Relaxed surfaces of BaPaW2N6 (Cmcm)

Miller indices refer to the conventional cell with roughly a = 3.9 Å, b = 20.7 Å, c = 7.6 Å. A slab's termination, or an adsorbate's site, needn't be the most stable one. Unless it was free, the lattice is the bulk crystal's, which may come from another functional.

A (010) slab (2 Ba, 12 N, 2 Pa and 4 W atoms), relaxed in r2SCAN+rVV10:
20
Lattice="3.8805 0 0 0 7.645 0 0 0 25.2806" pbc="T T F"
Ba 0 5.734 8.28
N 1.94 4.003 8.85
N 1.94 7.465 8.85
W 1.94 3.824 10.593
W 1.94 7.644 10.593
N 1.94 1.911 11.182
N 0 3.858 11.21
N 0 7.61 11.21
N 1.94 5.734 11.304
Pa 0 1.911 12.608
Pa 0 5.734 12.672
N 1.94 1.911 13.976
N 0 0.035 14.071
N 0 3.787 14.071
N 1.94 5.734 14.099
W 1.94 0.001 14.688
W 1.94 3.821 14.688
N 1.94 0.18 16.431
N 1.94 3.642 16.431
Ba 0 1.911 17

A (010) slab with N12Pa2W4 beyond the crystal's formula (6 Ba, 48 N, 8 Pa and 16 W atoms), relaxed in r2SCAN+rVV10:
78
Lattice="7.645 0 0 0 7.761 0 0 0 35.6345" pbc="T T F"
Ba 5.734 0.002 7.951
N 3.967 1.808 8.87
N 7.5 1.808 8.87
N 3.969 5.956 8.87
N 7.499 5.956 8.87
W 3.844 1.927 10.565
W 7.623 1.927 10.565
W 3.844 5.837 10.565
W 7.623 5.837 10.565
N 1.911 1.931 11.205
N 3.843 3.882 11.215
N 7.625 3.882 11.215
N 1.911 5.833 11.202
N 3.848 0.001 11.296
N 7.619 0.001 11.296
N 5.734 1.928 11.347
N 5.734 5.836 11.349
Pa 1.911 0.002 12.586
Pa 1.911 3.881 12.552
Pa 5.734 3.881 12.62
Pa 5.734 0.002 12.669
N 1.911 1.949 13.981
N 0.021 3.881 14.036
N 3.801 3.881 14.036
N 1.911 5.815 13.973
N 0.027 0.002 14.092
N 3.795 0.002 14.092
N 5.734 1.947 14.117
N 5.734 5.816 14.121
W 0.014 1.947 14.699
W 3.808 1.947 14.699
W 0.016 5.816 14.695
W 3.807 5.816 14.695
N 0.135 1.957 16.446
N 3.688 1.957 16.446
N 0.145 5.806 16.44
N 3.677 5.806 16.44
Ba 1.911 0 17.361
Ba 1.911 3.882 17.394
Ba 5.734 5.82 18.241
Ba 5.734 1.94 18.273
N 3.968 3.896 19.194
N 7.5 3.896 19.194
N 3.957 7.744 19.189
N 7.51 7.744 19.189
W 3.838 3.885 20.94
W 7.629 3.885 20.94
W 3.837 7.754 20.936
W 7.631 7.754 20.936
N 3.85 1.938 21.543
N 7.618 1.938 21.543
N 1.911 3.885 21.513
N 1.911 7.754 21.517
N 3.844 5.82 21.599
N 7.624 5.82 21.599
N 5.734 3.887 21.661
N 5.734 7.752 21.653
Pa 1.911 1.939 22.965
Pa 5.734 1.938 23.048
Pa 1.911 5.82 23.015
Pa 5.734 5.82 23.083
N 1.911 0.013 24.288
N 0.026 1.939 24.339
N 3.797 1.939 24.339
N 1.911 3.865 24.285
N 5.734 0.01 24.43
N 5.734 3.868 24.433
N 0.02 5.819 24.42
N 3.802 5.819 24.42
W 0.022 0.013 25.069
W 3.801 0.013 25.069
W 0.022 3.864 25.069
W 3.801 3.864 25.069
N 0.145 0.132 26.765
N 3.678 0.132 26.765
N 0.146 3.745 26.765
N 3.676 3.745 26.765
Ba 1.911 1.938 27.683

A (010) slab with Ba2 beyond the crystal's formula (6 Ba, 24 N, 4 Pa and 8 W atoms), relaxed in r2SCAN+rVV10:
42
Lattice="7.645 0 0 0 7.761 0 0 0 27.0272" pbc="T T F"
Ba 1.911 0 8.538
Ba 5.734 2.002 9.145
Ba 5.734 5.759 9.145
N 4.068 0 9.732
N 7.4 0 9.732
N 3.944 3.881 9.709
N 7.524 3.881 9.709
W 3.845 0 11.525
W 7.623 0 11.525
W 0.006 3.881 11.472
W 3.817 3.881 11.472
N 1.911 0 11.833
N 1.911 3.881 12.022
N 3.891 1.944 12.07
N 7.577 1.944 12.07
N 3.891 5.817 12.07
N 7.577 5.817 12.07
N 5.734 3.881 12.21
N 5.734 0 12.295
Pa 1.911 1.957 13.472
Pa 1.911 5.804 13.472
Pa 5.734 1.957 13.555
Pa 5.734 5.804 13.555
N 1.911 0 14.732
N 1.911 3.881 14.817
N 0.068 1.944 14.957
N 3.754 1.944 14.957
N 5.734 3.881 15.005
N 0.068 5.817 14.957
N 3.754 5.817 14.957
N 5.734 0 15.194
W 0.022 0 15.502
W 3.8 0 15.502
W 3.828 3.881 15.555
W 7.639 3.881 15.555
N 0.245 0 17.295
N 3.577 0 17.295
N 0.121 3.881 17.318
N 3.701 3.881 17.318
Ba 1.911 2.002 17.882
Ba 1.911 5.759 17.882
Ba 5.734 0 18.489

A (010) slab with BaN4Pa beyond the crystal's formula (8 Ba, 46 N, 8 Pa and 14 W atoms), relaxed in r2SCAN+rVV10:
76
Lattice="7.645 0 0 0 7.761 0 0 0 35.6345" pbc="T T F"
Ba 6.207 3.384 7.765
N 0.075 1.824 8.804
N 4.072 2.331 8.832
N 7.123 5.591 8.845
Ba 3.884 5.825 9.695
W 0.061 1.859 10.538
W 3.914 2.037 10.563
W 7.517 5.727 10.564
N 1.916 1.963 11.155
N 7.604 3.827 11.237
N 1.758 5.804 11.249
N 7.609 7.758 11.18
N 3.851 0.155 11.284
N 5.789 1.963 11.309
N 3.85 3.776 11.421
N 5.833 5.809 11.497
Pa 1.944 7.715 12.522
Pa 5.705 0.002 12.628
Pa 1.913 3.92 12.569
Pa 5.722 3.885 12.702
N 1.913 1.932 13.939
N 1.921 5.831 13.99
N 0.021 7.754 14.017
N 5.722 1.936 14.102
N 0.025 3.891 14.066
N 3.794 7.747 14.057
N 3.784 3.893 14.151
N 5.721 5.829 14.203
W 0.027 1.926 14.666
W 3.786 1.934 14.693
W 0.012 5.836 14.706
W 3.803 5.826 14.746
N 0.153 1.917 16.408
N 3.659 1.908 16.435
N 0.152 5.844 16.449
N 3.657 5.851 16.492
Ba 1.909 0.005 17.423
Ba 1.913 3.876 17.371
Ba 5.736 1.935 18.212
Ba 5.732 5.825 18.264
N 3.988 3.85 19.142
N 3.986 0.032 19.199
N 7.492 0.023 19.226
N 7.493 3.857 19.185
W 3.859 0.006 20.942
W 3.842 3.875 20.889
W 7.633 3.865 20.929
W 7.618 0.014 20.969
N 1.924 3.872 21.432
N 1.923 0.004 21.532
N 3.861 5.808 21.483
N 7.624 1.947 21.617
N 3.851 1.954 21.578
N 5.724 3.87 21.644
N 7.62 5.81 21.568
N 5.732 0.009 21.696
Pa 1.923 5.817 22.933
Pa 1.94 1.938 23.006
Pa 5.701 1.987 23.112
Pa 5.732 5.782 23.065
N 1.812 3.892 24.137
N 3.795 5.925 24.214
N 1.856 7.738 24.326
N 3.794 1.785 24.351
N 5.887 3.897 24.386
N 0.041 5.874 24.398
N 0.036 1.944 24.455
N 5.729 7.738 24.48
W 7.584 0.081 25.096
W 0.128 3.974 25.071
W 3.731 7.664 25.071
Ba 3.761 3.876 25.939
N 7.57 0.116 26.831
N 0.522 4.11 26.789
N 3.573 7.371 26.803
Ba 1.438 6.317 27.87
